Relaxed structures from a DFT study of these cases:
- tetrakis(dimethylamido)hafnium adsorbed on a full inhibitor layer of pivalic acid (bound by tBuCOOH + OH* → C5H9O2* + H2O; 3.3 per nm²) on amorphous HfO2 with 6.7 OH per nm²
- the reaction Hf(NMe2)4 → HfC8H24N4(H)* (in which the surface's O-H bond parts, with what it took from the surface in brackets; Hf(NMe2)4 = tetrakis(dimethylamido)hafnium) at a full inhibitor layer of pivalic acid (bound by tBuCOOH + OH* → C5H9O2* + H2O; 3.3 per nm²) on amorphous HfO2 with 6.7 OH per nm²
- the reaction [C5H9O2]* + Hf(NMe2)4 → NMe2* + [C5H9O2]Hf(NMe2)3* (Hf(NMe2)4 = tetrakis(dimethylamido)hafnium) at a full inhibitor layer of pivalic acid (bound by tBuCOOH + OH* → C5H9O2* + H2O; 3.3 per nm²) on amorphous HfO2 with 6.7 OH per nm²
- the reaction O-H* + Hf(NMe2)4 → O-Hf(NMe2)3* + HNMe2 (Hf(NMe2)4 = tetrakis(dimethylamido)hafnium) at a full inhibitor layer of pivalic acid (bound by tBuCOOH + OH* → C5H9O2* + H2O; 3.3 per nm²) on amorphous HfO2 with 6.7 OH per nm²
- tetrakis(dimethylamido)hafnium adsorbed on a full inhibitor layer of pivalic acid (bound by tBuCOOH + OH* → C5H9O2* + H2O; 3.3 per nm²), less one molecule per cell, on amorphous HfO2 with 6.7 OH per nm²
- the reaction Hf(NMe2)4 → HfC8H24N4(H)* (in which the surface's O-H bond parts, with what it took from the surface in brackets; Hf(NMe2)4 = tetrakis(dimethylamido)hafnium) at a full inhibitor layer of pivalic acid (bound by tBuCOOH + OH* → C5H9O2* + H2O; 3.3 per nm²), less one molecule per cell, on amorphous HfO2 with 6.7 OH per nm²
- the reaction [C5H9O2]* + Hf(NMe2)4 → NMe2* + [C5H9O2]Hf(NMe2)3* (Hf(NMe2)4 = tetrakis(dimethylamido)hafnium) at a full inhibitor layer of pivalic acid (bound by tBuCOOH + OH* → C5H9O2* + H2O; 3.3 per nm²), less one molecule per cell, on amorphous HfO2 with 6.7 OH per nm²
- the reaction O-H* + Hf(NMe2)4 → O-Hf(NMe2)3* + HNMe2 (Hf(NMe2)4 = tetrakis(dimethylamido)hafnium) at a full inhibitor layer of pivalic acid (bound by tBuCOOH + OH* → C5H9O2* + H2O; 3.3 per nm²), less one molecule per cell, on amorphous HfO2 with 6.7 OH per nm²

They can include metastable forms and reference structures, such as a clean host or a free molecule. Learned potentials proposed many of the starting structures, and made any amorphous part.

A slab (C28H70Hf29N4O67), relaxed in r2SCAN+rVV10 with the first 49 atoms held:
198
Lattice="11.0452 0 0 -0.3012 10.8186 0 0 0 35" pbc="T T F"
H 3.936 6.808 6
O 4.147 7.473 6.655
H 0.503 1.544 7.021
H 2.618 3.776 7.005
O 1.034 0.885 7.479
O 1.971 3.436 7.627
H 6.892 8.544 7.691
O 1.544 9.102 7.87
O 9.528 8.735 8.066
Hf 3.057 7.979 8.209
H 4.377 10.627 8.22
O 2.018 6.307 8.3
O 4.565 9.685 8.311
O 6.901 8.257 8.61
Hf -0.088 9.996 8.559
O 10.165 4.413 8.75
Hf 2.333 1.742 8.914
O 4.261 1.958 8.916
Hf 1.026 4.792 8.981
H 6.879 6.044 8.958
O 9.872 0.572 9.287
O 6.962 5.309 9.578
O 7.571 2.533 9.751
Hf 8.725 8.243 9.782
O 1.72 0.124 9.932
Hf 5.617 9.168 10.042
O 1.548 3.061 10.13
Hf 8.717 4.309 10.109
O 3.958 7.954 10.117
Hf 5.618 2.347 10.356
O 9.403 6.454 10.389
O 10.53 9.066 10.431
O 5.564 0.263 10.567
Hf 8.797 1.012 10.78
O 7.66 9.826 10.836
O 0.983 5.385 10.872
O 5.046 4.194 10.951
O 6.887 7.56 10.973
O 9.74 2.813 11.216
Hf 6.206 5.764 11.69
O 1.466 8.172 11.661
Hf 0.733 10.249 11.7
Hf -0.152 6.857 11.828
Hf 0.517 3.438 11.92
O 7.726 4.499 11.956
O 4.279 2.079 12.061
O 6.846 1.814 12.203
Hf 3.387 7.977 12.179
O 5.192 9.052 12.168
O 10.024 0.185 12.231
O 1.051 1.501 12.381
O 4.182 6.152 12.364
O 10.267 5.024 12.573
O 2.832 10.183 12.619
Hf 5.149 0.31 12.686
Hf 4.032 3.972 12.778
O 9.383 8.118 12.778
Hf 7.345 8.695 12.786
O 2.04 4.124 13.152
O 6.78 6.868 13.477
Hf 7.427 3.195 13.571
O 5.782 4.35 13.58
O 6.639 10.453 13.587
O 0.465 9.907 13.722
O 0.388 6.829 13.867
Hf 10.797 1.057 13.987
O 8.853 1.739 14.221
O -0.046 3.134 14.193
O 2.978 8.09 14.268
O 3.81 2.843 14.566
Hf 10.233 5.121 14.553
O 4.393 0.231 14.705
Hf 10.109 8.598 14.718
Hf 2.256 10.059 14.738
O 8.269 4.735 14.757
O 7.896 8.71 14.917
O 6.549 1.956 15.066
Hf 1.877 3.352 15.06
H 4.997 6.462 15.123
Hf 7.927 0.248 15.216
O 1.593 1.206 15.161
O 3.212 5.269 15.274
O 9.608 10.517 15.316
Hf 7.498 6.637 15.407
Hf 1.813 6.825 15.376
O 9.542 6.809 15.558
O 0.758 4.99 15.82
O 0.834 8.562 15.831
Hf 4.784 1.835 15.911
O 5.476 6.382 15.968
O 6.396 0.121 16.94
O 2.936 3.323 16.937
O 2.799 9.867 16.873
O 5.507 3.594 17.025
H 6.441 3.858 17.006
Hf 4.111 5.161 17.053
O 8.377 0.962 17.314
O 7.693 5.375 17.278
O 2.753 6.8 17.273
O 7.712 7.543 17.504
O 3.801 1.003 17.647
H 0.188 10.659 17.655
C 7.287 0.542 17.779
H 2.723 2.918 17.783
H 2.853 7.608 17.784
C 2.826 10.755 17.76
C 7.991 6.403 17.972
H 10.342 5.085 18.167
H 10.616 6.828 18.182
H 0.924 1.424 18.321
C 0.868 0.354 18.541
H 1.273 8.595 18.524
C 10.255 5.986 18.777
O 4.999 6.179 18.898
C 1.931 10.606 18.984
O 3.47 4.637 19.114
H 4.987 10.035 19.11
H 5.262 1.781 19.22
C 8.804 6.217 19.239
H 6.496 9.146 19.248
C 7.04 0.493 19.273
C 1.756 9.134 19.34
H 0.151 0.216 19.353
H 8.458 4.085 19.391
H 6.782 2.651 19.464
C 4.224 5.514 19.65
H 9.152 8.323 19.575
H 2.721 8.671 19.573
C 5.963 10.032 19.597
H 8.949 1.411 19.735
C 6.238 1.735 19.697
H -0.144 5.878 19.653
H 8.684 10.464 19.732
C 8.384 0.516 19.998
H 2.877 1.632 19.955
C 8.299 4.984 19.988
C 8.75 7.463 20.112
C 2.768 0.569 20.181
H 7.231 5.066 20.201
H 1.124 9.043 20.228
H 7.729 7.702 20.411
H 3.739 0.191 20.503
H 5.821 9.961 20.678
H 6.091 1.692 20.78
H 10.811 3.44 20.751
H 8.834 4.87 20.934
H 2.071 0.469 21.015
H 2.333 6.96 20.99
H 9.347 7.308 21.015
H 8.224 0.511 21.078
H 0.019 1.728 21.107
C 4.133 5.734 21.148
H 4.789 7.801 21.069
H 2.015 5.23 21.17
H 6.083 6.654 21.406
C 0.185 2.737 21.487
H 1.272 2.912 21.517
H 3.899 3.6 21.509
C 2.667 6.045 21.482
H 5.575 4.162 21.606
C 5.033 6.878 21.596
H 10.239 9.783 21.633
C 4.539 4.422 21.833
H 7.786 9.339 22.217
H 10.363 4.994 22.618
H 2.565 6.183 22.561
H 7.572 2.989 22.707
H 4.908 7.045 22.669
C 10.352 9.981 22.71
N 10.622 2.894 22.787
H 0.159 10.666 22.827
H 4.447 4.533 22.916
H 10.635 9.033 23.195
C 8.031 9.643 23.245
C 10.777 4.239 23.304
N 9.151 10.552 23.287
H 0.788 4.5 23.472
H 6.121 2.46 23.574
C 7.094 2.962 23.692
H 7.147 10.117 23.678
H 8.236 8.72 23.81
H 6.886 4.004 23.986
Hf 9.752 1.577 24.079
H 10.252 4.354 24.262
N 7.935 2.284 24.656
H 0.978 3.091 25.603
N 10.891 1.326 25.75
H 6.374 1.736 25.974
C 7.34 2.263 25.973
C 0.872 2.215 26.248
H 9.691 10.296 26.188
H 1.853 1.717 26.292
H 7.152 3.279 26.352
C 10.759 0.149 26.584
H 0.354 10.401 26.641
H 7.999 1.76 26.684
H 0.646 2.572 27.264
H 10.476 0.411 27.615

A slab (C28H70Hf29N4O67), relaxed in r2SCAN+rVV10 with the first 49 atoms held:
198
Lattice="11.0452 0 0 -0.3012 10.8186 0 0 0 35" pbc="T T F"
H 3.936 6.808 6
O 4.147 7.473 6.655
H 0.503 1.544 7.021
H 2.618 3.776 7.005
O 1.034 0.885 7.479
O 1.971 3.436 7.627
H 6.892 8.544 7.691
O 1.544 9.102 7.87
O 9.528 8.735 8.066
Hf 3.057 7.979 8.209
H 4.377 10.627 8.22
O 2.018 6.307 8.3
O 4.565 9.685 8.311
O 6.901 8.257 8.61
Hf -0.088 9.996 8.559
O 10.165 4.413 8.75
Hf 2.333 1.742 8.914
O 4.261 1.958 8.916
Hf 1.026 4.792 8.981
H 6.879 6.044 8.958
O 9.872 0.572 9.287
O 6.962 5.309 9.578
O 7.571 2.533 9.751
Hf 8.725 8.243 9.782
O 1.72 0.124 9.932
Hf 5.617 9.168 10.042
O 1.548 3.061 10.13
Hf 8.717 4.309 10.109
O 3.958 7.954 10.117
Hf 5.618 2.347 10.356
O 9.403 6.454 10.389
O 10.53 9.066 10.431
O 5.564 0.263 10.567
Hf 8.797 1.012 10.78
O 7.66 9.826 10.836
O 0.983 5.385 10.872
O 5.046 4.194 10.951
O 6.887 7.56 10.973
O 9.74 2.813 11.216
Hf 6.206 5.764 11.69
O 1.466 8.172 11.661
Hf 0.733 10.249 11.7
Hf -0.152 6.857 11.828
Hf 0.517 3.438 11.92
O 7.726 4.499 11.956
O 4.279 2.079 12.061
O 6.846 1.814 12.203
Hf 3.387 7.977 12.179
O 5.192 9.052 12.168
O 10.022 0.186 12.231
O 1.05 1.501 12.378
O 4.182 6.152 12.365
O 10.267 5.025 12.568
O 2.832 10.183 12.613
Hf 5.149 0.308 12.683
Hf 4.032 3.971 12.78
O 9.379 8.119 12.779
Hf 7.344 8.695 12.788
O 2.042 4.124 13.155
O 6.775 6.868 13.478
Hf 7.428 3.195 13.573
O 5.783 4.346 13.583
O 6.638 10.452 13.591
O 0.464 9.908 13.721
O 0.386 6.832 13.865
Hf 10.796 1.059 13.985
O 8.852 1.739 14.23
O -0.047 3.136 14.189
O 2.976 8.094 14.268
Hf 10.232 5.123 14.547
O 3.813 2.851 14.58
O 4.39 0.241 14.694
O 8.27 4.736 14.743
Hf 10.106 8.596 14.72
Hf 2.256 10.062 14.73
O 7.892 8.708 14.925
O 6.561 1.961 15.093
Hf 1.875 3.356 15.066
H 4.982 6.475 15.147
Hf 7.926 0.243 15.221
O 1.591 1.213 15.157
O 3.215 5.281 15.287
O 9.609 10.517 15.311
Hf 7.492 6.63 15.406
Hf 1.811 6.825 15.377
O 9.536 6.806 15.556
O 0.754 4.995 15.813
O 0.827 8.558 15.831
Hf 4.789 1.832 15.916
O 5.471 6.39 15.984
O 6.339 0.075 16.908
O 2.777 9.902 16.857
O 2.899 3.362 16.955
H 6.414 3.857 17.047
O 5.48 3.587 17.056
Hf 4.099 5.171 17.077
O 7.673 5.333 17.242
O 2.735 6.802 17.284
O 8.351 0.786 17.371
H 0.434 0.134 17.544
O 7.73 7.494 17.529
O 3.758 1.036 17.648
C 2.765 10.796 17.738
C 7.232 0.391 17.787
H 2.71 2.926 17.791
H 2.748 7.579 17.849
C 7.987 6.337 17.965
H 10.37 5.058 18.103
H 10.592 6.806 18.21
H 0.967 1.625 18.343
H 1.047 8.74 18.299
C 0.82 0.55 18.477
C 10.253 5.923 18.757
O 5.035 6.152 18.934
C 1.816 10.663 18.923
H 4.858 9.878 18.97
O 3.452 4.665 19.139
H 0.06 0.409 19.249
H 5.243 1.653 19.202
C 8.794 6.09 19.224
H 6.327 8.933 19.168
C 1.502 9.193 19.181
C 6.945 0.267 19.269
H 8.55 3.935 19.26
H 2.412 8.648 19.45
C 5.803 9.828 19.51
H 6.799 2.422 19.56
H -0.146 5.789 19.63
C 6.191 1.53 19.72
C 4.257 5.489 19.685
H 9.148 8.163 19.708
H 8.569 10.171 19.69
H 8.839 1.107 19.904
C 8.308 4.798 19.883
C 8.264 0.189 20.036
H 2.922 1.561 20
H 7.226 4.815 20.026
H 0.809 9.099 20.021
C 2.685 0.51 20.174
C 8.715 7.278 20.174
H 3.596 0.011 20.51
H 7.687 7.51 20.454
H 5.596 9.733 20.579
H 10.755 3.607 20.699
H 5.987 1.443 20.79
H 8.785 4.666 20.858
H 1.951 0.455 20.981
H 10.81 1.879 21.041
H 2.046 6.056 21.003
H 8.059 0.058 21.102
H 9.282 7.055 21.081
H 3.043 7.522 21.11
H 1.23 2.852 21.193
C 4.191 5.671 21.192
H 5.553 7.356 21.212
C 0.145 2.852 21.368
H 3.143 3.796 21.519
C 2.925 6.5 21.473
H 4.9 3.649 21.575
H 6.317 5.822 21.64
H 10.371 10.586 21.634
C 5.406 6.412 21.737
C 4.058 4.291 21.841
H 6.868 3.078 22.265
H 9.788 9.067 22.314
H 0.456 9.499 22.458
C 10.477 9.907 22.486
H 10.839 5.208 22.564
H 2.757 6.545 22.552
H 6.378 0.645 22.835
N 10.857 3.099 22.755
H 5.254 6.625 22.798
H 4.038 4.396 22.928
H 1.337 4.53 23.096
C 0.247 4.412 23.179
C 7.314 3.119 23.269
H 8.058 3.92 23.26
N 7.92 1.858 23.642
N 10.202 10.581 23.735
C 6.94 0.802 23.769
Hf 9.927 1.715 23.936
H 6.516 3.408 23.971
H 7.123 10.676 24.028
H -0.033 4.594 24.22
H 6.199 1.032 24.55
H 9.676 8.816 24.78
H 0.337 9.269 24.912
C 10.36 9.676 24.857
H 1.182 1.901 25.459
H 10.15 10.187 25.799
N 10.194 2.276 25.861
C 0.535 2.236 26.282
H 8.276 2.729 26.545
H 0.9 3.226 26.596
C 9.303 2.704 26.912
H 0.693 1.542 27.121
H 9.561 3.709 27.279
H 9.34 2.026 27.779

A slab (C28H70Hf29N4O67), relaxed in r2SCAN+rVV10 with the first 49 atoms held:
198
Lattice="11.0452 0 0 -0.3012 10.8186 0 0 0 35" pbc="T T F"
H 3.936 6.808 6
O 4.147 7.473 6.655
H 0.503 1.544 7.021
H 2.618 3.776 7.005
O 1.034 0.885 7.479
O 1.971 3.436 7.627
H 6.892 8.544 7.691
O 1.544 9.102 7.869
O 9.528 8.735 8.066
Hf 3.057 7.979 8.209
H 4.377 10.627 8.22
O 2.018 6.307 8.3
O 4.565 9.685 8.311
O 6.901 8.257 8.61
Hf -0.088 9.996 8.559
O 10.165 4.413 8.75
Hf 2.333 1.742 8.914
O 4.261 1.958 8.916
Hf 1.026 4.792 8.981
H 6.879 6.044 8.958
O 9.872 0.572 9.287
O 6.962 5.309 9.578
O 7.571 2.533 9.751
Hf 8.725 8.243 9.782
O 1.72 0.124 9.932
Hf 5.617 9.168 10.042
O 1.548 3.061 10.13
Hf 8.717 4.309 10.109
O 3.958 7.954 10.117
Hf 5.618 2.347 10.356
O 9.403 6.454 10.389
O 10.53 9.066 10.431
O 5.564 0.263 10.567
Hf 8.797 1.012 10.78
O 7.66 9.826 10.836
O 0.983 5.385 10.872
O 5.046 4.194 10.951
O 6.887 7.56 10.973
O 9.74 2.813 11.216
Hf 6.206 5.764 11.69
O 1.466 8.172 11.661
Hf 0.733 10.249 11.7
Hf -0.152 6.857 11.828
Hf 0.517 3.438 11.92
O 7.726 4.499 11.956
O 4.279 2.079 12.061
O 6.846 1.814 12.203
Hf 3.387 7.977 12.179
O 5.192 9.052 12.168
O 10.032 0.177 12.211
O 1.045 1.507 12.378
O 4.145 6.133 12.391
O 10.278 5.022 12.577
O 2.863 10.205 12.567
Hf 5.2 0.325 12.661
O 9.361 8.111 12.734
Hf 3.985 3.946 12.764
Hf 7.334 8.673 12.791
O 2.025 4.11 13.222
O 6.783 6.844 13.454
Hf 7.457 3.198 13.592
O 5.759 4.313 13.559
O 6.613 10.44 13.623
O 0.488 9.887 13.722
O 0.4 6.895 13.842
Hf 10.766 1.048 13.965
O 8.819 1.681 14.208
O 10.946 3.115 14.285
O 2.952 8.148 14.266
Hf 10.279 5.144 14.547
O 4.381 0.462 14.618
Hf 2.329 10.198 14.617
O 8.303 4.695 14.748
Hf 10.073 8.568 14.685
O 3.783 3.148 14.811
O 7.886 8.709 14.882
H 5.38 5.303 15.047
O 1.584 1.167 15.11
Hf 7.921 0.18 15.241
O 6.609 2.053 15.166
Hf 1.805 3.241 15.25
O 9.608 10.503 15.259
Hf 7.458 6.566 15.416
Hf 1.793 6.979 15.44
O 9.515 6.792 15.507
O 0.918 5.124 15.668
O 5.614 5.795 15.861
Hf 4.853 1.948 15.999
O 0.666 8.443 15.951
H 4.151 6.235 16.456
O 2.798 9.834 16.653
O 3.198 6.164 16.757
O 6.284 0.381 17.009
H 5.532 4.364 16.973
H 0.321 0.029 17.178
O 2.22 3.41 17.185
O 3.627 1.006 17.444
O 5.025 3.606 17.367
O 7.988 5.445 17.357
O 7.462 7.563 17.361
O 8.07 10.748 17.392
C 2.664 10.748 17.523
C 7.291 0.421 17.812
H 7.462 3.009 17.781
H 0.886 1.565 17.885
C 8.058 6.572 17.916
H 10.733 7.035 17.923
H 0.614 8.821 18.04
C 0.689 0.513 18.081
H 9.026 2.323 18.275
Hf 3.372 4.505 18.342
H 10.387 5.353 18.332
C 8.003 2.528 18.595
C 1.64 10.608 18.621
C 10.368 6.376 18.71
H 4.078 9.079 18.733
H 10.957 0.426 18.841
H 9.249 8.889 18.793
H 2.08 8.473 18.924
H 5.744 8.533 18.862
C 1.241 9.159 18.855
H 5.11 1.246 18.968
C 7.305 1.235 19.08
C 8.942 6.768 19.13
O 4.979 5.897 19.156
H 0.845 3.073 19.388
H 8.026 3.233 19.424
C 4.885 8.887 19.437
O 2.862 6.323 19.528
C 5.914 1.562 19.623
H 0 6.448 19.567
C 8.902 8.222 19.581
H 2.659 1.521 19.716
C 4.086 6.619 19.709
H 9.134 0.281 19.788
H 5.81 2.639 19.752
H 10.304 3.74 19.76
H 7.888 8.522 19.839
H 0.667 9.096 19.781
C 2.433 0.471 19.893
H 5.146 9.825 19.93
C 0.053 3.088 20.134
O 3.192 3.648 20.079
H 8.927 4.847 20.137
C 8.159 0.581 20.166
H 10.668 2.077 20.197
H 7.383 5.67 20.202
C 8.46 5.82 20.24
H 3.023 10.8 20.288
C 4.484 7.854 20.505
H 9.535 8.354 20.463
H 1.653 0.398 20.65
H 5.762 1.062 20.582
H 7.362 10.521 20.58
H 6.532 7.204 20.844
H 2.427 8.521 20.889
H 8.307 1.303 20.973
H 5.54 4.759 21.201
H 8.731 6.219 21.221
H 4.775 2.589 21.37
N 0.559 3.512 21.412
C 5.69 7.591 21.402
C 3.353 8.32 21.413
H 6.863 3.687 21.706
H 5.993 8.534 21.866
H 3.659 9.227 21.941
Hf 2.503 3.647 22.012
C 5.895 4.113 22.001
H 3.159 7.539 22.146
H 9.803 4.266 22.239
H 5.44 6.894 22.202
H 0.783 0.997 22.34
N 4.902 3.064 22.263
H 10.038 2.521 22.437
C 10.561 3.491 22.419
H 0.627 6.083 22.387
H 6.409 1.688 22.851
H 6.051 4.706 22.903
N 2.467 5.382 23.122
C 5.439 2.068 23.197
H 1.862 0.004 23.336
C 1.335 0.971 23.28
H 4.733 1.246 23.292
C 1.279 6.211 23.251
H 1.534 7.278 23.324
N 2.235 2.097 23.38
H -0.069 3.658 23.417
H 0.595 0.975 24.097
H 4.274 5.021 24.145
H 5.583 2.522 24.178
C 3.394 5.667 24.197
H 0.707 5.962 24.159
H 3.751 6.709 24.164
C 2.726 2.203 24.737
H 3.404 3.05 24.856
H 3.268 1.3 25.067
H 2.935 5.52 25.188
H 1.898 2.348 25.451

A slab (C26H63Hf29N3O67), relaxed in r2SCAN+rVV10 with the first 49 atoms held:
188
Lattice="11.0452 0 0 -0.3012 10.8186 0 0 0 35" pbc="T T F"
H 3.936 6.808 6
O 4.147 7.473 6.655
H 0.503 1.544 7.021
H 2.618 3.776 7.005
O 1.034 0.885 7.479
O 1.971 3.436 7.627
H 6.892 8.544 7.691
O 1.544 9.102 7.869
O 9.528 8.735 8.066
Hf 3.057 7.979 8.209
H 4.377 10.627 8.22
O 2.018 6.307 8.3
O 4.565 9.685 8.311
O 6.901 8.257 8.61
Hf -0.088 9.996 8.559
O 10.165 4.413 8.75
Hf 2.333 1.742 8.914
O 4.261 1.958 8.916
Hf 1.026 4.792 8.981
H 6.879 6.044 8.958
O 9.872 0.572 9.287
O 6.962 5.309 9.578
O 7.571 2.533 9.751
Hf 8.725 8.243 9.782
O 1.72 0.124 9.932
Hf 5.617 9.168 10.042
O 1.548 3.061 10.13
Hf 8.717 4.309 10.109
O 3.958 7.954 10.117
Hf 5.618 2.347 10.356
O 9.403 6.454 10.389
O 10.53 9.066 10.431
O 5.564 0.263 10.567
Hf 8.797 1.012 10.78
O 7.66 9.826 10.836
O 0.983 5.385 10.872
O 5.046 4.194 10.951
O 6.887 7.56 10.973
O 9.74 2.813 11.216
Hf 6.206 5.764 11.69
O 1.466 8.172 11.661
Hf 0.733 10.249 11.7
Hf -0.152 6.857 11.828
Hf 0.517 3.438 11.92
O 7.726 4.499 11.956
O 4.279 2.079 12.061
O 6.846 1.814 12.203
Hf 3.387 7.977 12.179
O 5.192 9.052 12.168
O 10.031 0.176 12.209
O 1.049 1.506 12.377
O 4.15 6.134 12.389
O 10.275 5.025 12.57
O 2.854 10.194 12.593
Hf 5.175 0.313 12.674
O 9.362 8.118 12.743
Hf 3.989 3.945 12.762
Hf 7.326 8.679 12.798
O 2.031 4.122 13.211
O 6.792 6.847 13.457
Hf 7.448 3.198 13.588
O 5.758 4.319 13.565
O 6.597 10.439 13.638
O 0.477 9.887 13.715
O 0.403 6.891 13.834
Hf 10.762 1.042 13.956
O 8.818 1.685 14.199
O 10.944 3.113 14.246
O 2.975 8.125 14.271
Hf 10.277 5.141 14.537
O 4.364 0.416 14.65
O 8.304 4.704 14.737
Hf 10.073 8.578 14.677
Hf 2.292 10.153 14.675
O 3.782 3.106 14.786
O 7.89 8.71 14.896
H 5.403 5.328 15.029
O 1.565 1.15 15.116
Hf 7.928 0.209 15.247
O 6.604 2.035 15.163
Hf 1.802 3.219 15.202
O 9.607 10.506 15.265
Hf 7.477 6.574 15.423
Hf 1.794 6.961 15.415
O 9.542 6.8 15.511
O 0.917 5.109 15.649
O 5.628 5.817 15.85
O 0.741 8.502 15.891
Hf 4.844 1.91 16
H 4.176 6.23 16.411
O 3.218 6.138 16.7
O 2.755 9.919 16.741
H 5.564 4.359 16.924
O 6.268 0.422 17.099
O 2.201 3.4 17.126
O 5.041 3.607 17.308
O 8.007 5.41 17.339
O 8.415 0.258 17.385
H 0.265 0.487 17.414
O 7.521 7.536 17.394
O 3.619 1.082 17.523
C 2.936 0.021 17.606
H 10.699 7.151 17.784
C 7.289 0.565 17.867
C 8.106 6.523 17.922
H 0.462 9.046 18.007
Hf 3.37 4.482 18.238
H 10.559 5.436 18.193
C 0.733 0.803 18.348
H 1.046 1.844 18.269
H 7.478 3.198 18.392
C 10.458 6.451 18.583
C 1.619 10.709 18.723
H 9.003 2.383 18.798
C 1.104 9.285 18.847
H 1.899 8.54 18.874
H 9.078 8.845 18.96
H -0.01 0.708 19.143
C 7.965 2.528 19.102
O 4.94 5.839 19.133
C 9.031 6.682 19.112
H 4.139 9.076 19.068
C 7.236 1.182 19.244
H 5.777 8.437 19.203
H 5.363 2.279 19.266
H 0.132 6.596 19.391
H 5.177 0.556 19.52
O 2.804 6.238 19.457
C 5.813 1.407 19.732
C 4.025 6.503 19.716
C 8.89 8.073 19.706
C 4.902 8.75 19.777
H 0.523 9.202 19.768
H 9.027 0.11 19.867
H 2.905 1.39 19.921
H 9.165 4.66 19.877
C 2.505 0.387 20.038
O 3.202 3.566 19.96
H 7.95 3.005 20.08
H 7.883 8.22 20.095
C 8.027 0.326 20.239
C 8.718 5.61 20.159
H 7.645 5.46 20.269
H 5.169 9.594 20.412
H 2.981 10.545 20.416
H 9.594 8.199 20.532
H 7.224 10.203 20.45
C 4.393 7.614 20.673
H 1.706 0.421 20.781
H 5.818 1.572 20.812
H 2.363 8.382 20.922
H 0.71 4.903 20.96
H 6.368 6.784 21.048
H 6.145 4.106 21.104
H 9.128 5.91 21.126
H 8.115 0.885 21.173
C 3.201 8.037 21.521
C 5.515 7.161 21.606
H 0.646 6.454 21.797
Hf 3.16 3.569 21.929
C 0.732 5.367 21.951
H 2.866 7.191 22.121
C 6.275 3.896 22.168
H 5.843 8.01 22.211
H 3.505 8.844 22.191
H 6.943 3.025 22.267
H 5.162 6.378 22.282
H 10.879 5.038 22.497
H 6.799 4.753 22.615
H 0.467 0.95 22.726
N 1.941 5.015 22.661
N 4.997 3.659 22.798
H 2.356 10.669 22.825
H 4.126 0.836 22.907
N 2.336 1.942 22.857
H 0.382 2.706 22.959
C 3.088 0.77 23.248
C 0.945 1.81 23.227
C 1.962 5.558 24
H 1.88 6.656 23.999
C 5.141 3.422 24.222
H 3.102 0.644 24.343
H 0.826 1.65 24.31
H 5.816 2.575 24.418
H 2.893 5.3 24.509
H 1.126 5.173 24.604
H 4.175 3.184 24.676
H 5.556 4.298 24.74
